Relaxed crystal structures

DyAg2In (Fm-3m), relaxed in PBE:
{"group": "Fm-3m", "cell": {"a": 6.999}, "sites": [["Dy", "4a", 0, 0, 0], ["Ag", "8c", 0.25, 0.25, 0.25], ["In", "4b", 0.5, 0.5, 0.5]]}

DyAu2In (Fm-3m), relaxed in PBE:
{"group": "Fm-3m", "cell": {"a": 6.998}, "sites": [["Dy", "4a", 0, 0, 0], ["Au", "8c", 0.25, 0.25, 0.25], ["In", "4b", 0.5, 0.5, 0.5]]}

DyPd2In (Fm-3m), relaxed in PBE:
{"group": "Fm-3m", "cell": {"a": 6.797}, "sites": [["Dy", "4a", 0, 0, 0], ["Pd", "8c", 0.25, 0.25, 0.25], ["In", "4b", 0.5, 0.5, 0.5]]}

DyPt2In (P63/mmc), relaxed in PBE:
{"group": "P6_3/mmc", "cell": {"a": 4.586, "c": 9.031}, "sites": [["Dy", "2c", "1/3", "2/3", 0.25], ["In", "2a", 0, 0, 0], ["Pt", "4f", "1/3", "2/3", 0.5917]]}

DyAu4In (F-43m), relaxed in PBE:
{"group": "F-43m", "cell": {"a": 7.918}, "sites": [["Dy", "4a", 0, 0, 0], ["In", "4c", 0.25, 0.25, 0.25], ["Au", "16e", 0.625, 0.625, 0.625]]}

Dy3Au8In5 (Pm-3m), relaxed in PBE:
{"group": "Pm-3m", "cell": {"a": 7.01}, "sites": [["In", "1a", 0, 0, 0], ["Dy", "3c", 0, 0.5, 0.5], ["In", "1b", 0.5, 0.5, 0.5], ["In", "3d", 0.5, 0, 0], ["Au", "8g", 0.2504, 0.2504, 0.2504]]}

Dy4Au9In3 (Pm-3m), no spin, relaxed in PBE:
{"group": "Pm-3m", "cell": {"a": 6.966}, "sites": [["Au", "1a", 0, 0, 0], ["In", "3c", 0, 0.5, 0.5], ["Dy", "1b", 0.5, 0.5, 0.5], ["Dy", "3d", 0.5, 0, 0], ["Au", "8g", 0.25, 0.25, 0.25]]}

DyAu6In (Pmm2), no spin, relaxed in PBE:
{"group": "Pmm2", "cell": {"a": 5.886, "b": 5.063, "c": 5.236}, "sites": [["Dy", "1a", 0, 0, 0.66], ["In", "1d", 0.5, 0.5, 0.3487], ["Au", "1b", 0, 0.5, 0.3425], ["Au", "1c", 0.5, 0, 0.6637], ["Au", "2e", 0.2565, 0, 0.1607], ["Au", "2f", 0.249, 0.5, 0.8445]]}

DyAu6In (Pmmn), relaxed in PBE:
{"group": "Pmmn", "origin": 1, "cell": {"a": 6.102, "b": 4.912, "c": 10.463}, "sites": [["Dy", "2a", 0, 0, 0.078], ["In", "2a", 0, 0, 0.5808], ["Au", "2b", 0, 0.5, 0.9119], ["Au", "2b", 0, 0.5, 0.4165], ["Au", "4f", 0.2515, 0, 0.3345], ["Au", "4f", 0.2516, 0, 0.8293]]}

Au3In (Pmmn), no spin, relaxed in PBE:
{"group": "Pmmn", "origin": 1, "cell": {"a": 6.026, "b": 4.793, "c": 5.25}, "sites": [["In", "2a", 0, 0, 0.1681], ["Au", "2b", 0, 0.5, 0.8337], ["Au", "4f", 0.252, 0, 0.6659]]}

DyAu8In (P4/m), relaxed in PBE:
{"group": "P4/m", "cell": {"a": 6.76, "c": 4.205}, "sites": [["Dy", "1a", 0, 0, 0], ["In", "1d", 0.5, 0.5, 0.5], ["Au", "4j", 0.1972, 0.4026, 0], ["Au", "4k", 0.6983, 0.8957, 0.5]]}

DyAuIn (P-62m), relaxed in PBE:
{"group": "P-62m", "cell": {"a": 7.81, "c": 3.943}, "sites": [["Dy", "3f", 0.5971, 0, 0], ["In", "3g", 0.2629, 0, 0.5], ["Au", "2d", "1/3", "2/3", 0.5], ["Au", "1a", 0, 0, 0]]}
